Relaxed point defects in La2Sc2O5 (Imma)

Each is one defect in a periodic cell, named by the atoms that it adds and removes. Nearby atoms may have rearranged, and its site needn't be the most stable one. Unless it was free, the lattice is the bulk crystal's, which may come from another functional.

One interstitial Ag atom (AgLa16O40Sc16, net moment 1 μB), relaxed in r2SCAN with the lattice free:
73
Lattice="-2.8572 8.2319 2.8694 0.0063 -0.0035 -11.4624 -8.6323 -8.2585 -8.5937" pbc="T T T"
La -8.79 -6.69 -17.063
Ag -7.94 -4.094 -16.897
O -10.209 0.008 -15.515
O -9.184 -6.248 -14.564
La -5.611 -1.982 -14.52
Sc -8.584 -8.216 -14.28
Sc -8.708 -4.219 -14.239
Sc -8.478 -0.001 -14.25
O -8.853 -2.096 -13.943
O -4.776 -3.941 -13.278
O -6.709 -0.25 -13.227
O -7.529 -4.44 -12.584
O -9.755 0.358 -12.625
O -3.938 0.119 -12.509
Sc -5.742 -4.163 -11.463
La -8.624 -2.115 -11.5
Sc -0.06 -0.005 -11.462
O -6.017 2.036 -11.492
La -2.89 -2.143 -11.368
Sc -5.725 -0.058 -11.4
Sc -5.838 4.12 -11.353
La -8.508 2.032 -11.288
La -2.825 1.991 -11.312
O -5.542 -2.133 -11.179
La -8.563 -6.219 -11.145
O -7.581 -0.242 -10.447
O -1.75 -0.176 -10.324
O -7.012 -4.296 -9.711
O -10.316 0.406 -9.739
O -4.686 0.167 -9.628
O -4.711 4.072 -9.613
O -3.192 -2.104 -8.753
O -2.594 2.043 -8.768
La -5.728 -2.13 -8.704
Sc -8.555 0.043 -8.652
O -8.067 2.06 -8.727
Sc -2.778 4.12 -8.727
O -9.053 -6.191 -8.59
O -8.95 -2.026 -8.594
Sc -2.924 -0.078 -8.571
Sc -8.767 -4.115 -8.465
O -2.685 6.162 -8.465
La -5.629 2.043 -8.372
O -4.751 -4.012 -7.601
O -1.117 -0.469 -7.46
O -6.888 -0.37 -7.409
O -9.784 0.451 -6.92
O -3.963 0.314 -6.848
La -8.787 -1.534 -5.863
O -6.069 2.049 -5.867
La -2.684 6.146 -5.829
Sc -5.389 -4.127 -5.711
La -2.716 -2.058 -5.659
Sc -5.664 -0.036 -5.719
La -8.506 2.155 -5.591
Sc -5.791 4.105 -5.649
O -5.051 -2.036 -5.498
La -2.861 1.95 -5.439
O -1.902 4.136 -4.723
O -1.696 -0.204 -4.588
O -7.349 -0.341 -4.536
O -4.503 0.351 -3.98
O -4.608 4.05 -3.97
O -3.064 -2.063 -2.957
O -7.95 2.027 -3.035
Sc -2.797 4.111 -2.886
Sc -2.794 -0.028 -2.784
O -2.493 2.079 -2.806
O -2.477 6.181 -2.685
La -5.614 1.969 -2.586
O -1.003 -0.208 -1.797
La -2.782 6.228 -0.163
O -2.081 4.218 0.855
